Relaxed crystal structures

ThOs4P12 (Im-3), relaxed in r2SCAN:
{"group": "Im-3", "cell": {"a": 8.101}, "sites": [["Th", "2a", 0, 0, 0], ["Os", "8c", 0.25, 0.25, 0.25], ["P", "24g", 0, 0.1436, 0.3551]]}

Ir4HgP12 (Im-3), relaxed in r2SCAN:
{"group": "Im-3", "cell": {"a": 8.108}, "sites": [["Hg", "2a", 0, 0, 0], ["Ir", "8c", 0.25, 0.25, 0.25], ["P", "24g", 0, 0.1394, 0.3551]]}

NeIr4P12 (Im-3), relaxed in r2SCAN:
{"group": "Im-3", "cell": {"a": 8.056}, "sites": [["Ne", "2a", 0, 0, 0], ["Ir", "8c", 0.25, 0.25, 0.25], ["P", "24g", 0, 0.1395, 0.3548]]}

NeRh4P12 (Im-3), relaxed in r2SCAN:
{"group": "Im-3", "cell": {"a": 8.042}, "sites": [["Ne", "2a", 0, 0, 0], ["Rh", "8c", 0.25, 0.25, 0.25], ["P", "24g", 0, 0.1398, 0.3557]]}
